Relaxed point defects in Pb2MgB2O6 (C2/c)

Each is one defect in a periodic cell, named by the atoms that it adds and removes. Nearby atoms may have rearranged, and its site needn't be the most stable one. Unless it was free, the lattice is the bulk crystal's, which may come from another functional.

One O vacancy (B16Mg8O47Pb16), relaxed in r2SCAN:
87
Lattice="0 -10.4498 0 -9.1299 15.6747 0.1847 -3.4253 0 -10.9532" pbc="T T T"
Mg -7.923 2.649 -10.814
O -6.021 -2.738 -9.96
O -5.952 2.552 -10.004
B -8.998 -0.017 -9.82
O -10.584 5.17 -9.825
O -3.875 -6.696 -9.684
B -4.668 -2.699 -9.718
O -3.946 -1.523 -9.705
B -4.609 2.594 -9.739
B -9.223 5.163 -9.568
O -3.999 -3.9 -9.489
O -3.931 1.384 -9.537
O -8.514 6.342 -9.526
O -8.433 1.154 -9.438
O -8.582 3.961 -9.351
O -8.581 9.216 -9.365
Pb -6.121 0.162 -9.12
Pb -10.811 7.674 -9.067
Pb -6.255 5.402 -9.045
Pb -10.84 13.234 -9.015
Pb -8.024 8.082 -7.166
Pb -3.439 -5.186 -7.102
Pb -3.433 0.045 -7.102
Pb -8.025 2.671 -7.09
O -5.673 1.347 -6.978
O -5.708 -3.864 -6.871
O -5.728 -1.473 -6.845
O -10.281 3.954 -6.771
B -5.035 -2.66 -6.694
B -5.03 2.55 -6.67
O -5.758 3.714 -6.693
O -10.284 9.197 -6.712
O -10.321 6.325 -6.564
O -10.331 11.567 -6.553
B -9.594 5.153 -6.533
B -9.614 10.397 -6.538
O -3.714 -2.671 -6.319
O -3.709 2.52 -6.295
O -8.25 10.37 -6.339
O -8.262 5.104 -6.228
Mg -6.294 -0.003 -5.481
Mg -1.721 -7.826 -5.432
Mg -1.719 -2.63 -5.434
Mg -6.296 5.221 -5.391
O -4.302 0.078 -4.657
O -4.297 -5.123 -4.57
O -8.911 2.749 -4.397
O -6.827 1.557 -4.324
O -8.952 7.873 -4.322
B -2.964 -5.151 -4.184
O -2.283 -1.122 -4.156
B -2.985 0.05 -4.231
B -7.557 2.705 -4.184
B -7.584 7.832 -4.188
O -6.893 9.026 -4.166
O -2.251 -6.32 -4.126
O -6.87 6.662 -4.063
O -2.356 1.257 -3.965
O -2.334 -3.933 -3.94
O -6.877 3.885 -3.879
Pb -4.625 -2.666 -3.69
Pb -4.618 2.435 -3.667
Pb -9.103 5.114 -3.556
Pb -8.934 10.267 -3.495
Pb -1.74 -7.985 -1.801
Pb -1.796 -2.724 -1.802
Pb -6.297 5.101 -1.667
O -4.018 -3.942 -1.399
O -3.952 1.247 -1.304
O -8.511 3.871 -1.305
O -8.538 9.11 -1.259
B -3.36 -5.147 -1.173
O -3.925 -1.145 -1.194
Pb -6.286 0.044 -1.244
B -3.255 0.049 -1.158
O -4.073 4.131 -1.193
O -8.604 6.727 -1.166
O -1.895 0.119 -0.951
B -7.87 2.675 -1.026
B -7.89 7.895 -1.035
O -8.576 11.947 -1.024
O -2.019 -5.112 -0.904
O -6.526 2.709 -0.705
O -6.589 7.882 -0.598
Mg -0.227 -5.228 -0.094
Mg -4.559 -2.604 0.092
Mg -9.147 15.66 0.117
